Relaxed structures from a DFT study of a 3-layer stack of GaS in AbbA CaaC AbbA stacking; sites lettered from the bottom, anions in capitals

They can include metastable forms, forms that only their symmetry keeps from distorting, and reference structures, such as a clean host or a free molecule. Many lattices were held, and may come from another functional.

A free-standing sheet (6 Ga and 6 S atoms), relaxed in r2SCAN+rVV10:
12
Lattice="3.0972 -1.7882 0 3.0972 1.7882 0 0 0 35" pbc="T T F"
S 0 0 7.428
Ga 2.065 0 8.504
Ga 2.065 0 10.942
S 0 0 12.017
S 4.13 0 15.206
Ga 0 0 16.281
Ga 0 0 18.719
S 4.13 0 19.794
S 0 0 22.983
Ga 2.065 0 24.058
Ga 2.065 0 26.496
S 0 0 27.572

A free-standing sheet (6 Ga and 6 S atoms), relaxed in rev-vdW-DF2:
12
Lattice="3.1181 -1.8002 0 3.1181 1.8002 0 0 0 35" pbc="T T F"
S 0 0 7.41
Ga 2.079 0 8.503
Ga 2.079 0 10.956
S 0 0 12.05
S 4.157 0 15.179
Ga 0 0 16.273
Ga 0 0 18.727
S 4.157 0 19.821
S 0 0 22.95
Ga 2.079 0 24.044
Ga 2.079 0 26.497
S 0 0 27.59

A free-standing sheet (6 Ga and 6 S atoms), relaxed in optB86b-vdW:
12
Lattice="3.1107 -1.796 0 3.1107 1.796 0 0 0 35" pbc="T T F"
S 0 0 7.412
Ga 2.074 0 8.508
Ga 2.074 0 10.958
S 0 0 12.053
S 4.148 0 15.179
Ga 0 0 16.275
Ga 0 0 18.725
S 4.148 0 19.821
S 0 0 22.947
Ga 2.074 0 24.042
Ga 2.074 0 26.492
S 0 0 27.588

A free-standing sheet (6 Ga and 6 S atoms), relaxed in LDA:
12
Lattice="3.059 -1.7661 0 3.059 1.7661 0 0 0 35" pbc="T T F"
S 0 0 7.619
Ga 2.039 0 8.702
Ga 2.039 0 11.111
S 0 0 12.195
S 4.079 0 15.211
Ga 0 0 16.295
Ga 0 0 18.705
S 4.079 0 19.789
S 0 0 22.805
Ga 2.039 0 23.889
Ga 2.039 0 26.298
S 0 0 27.381
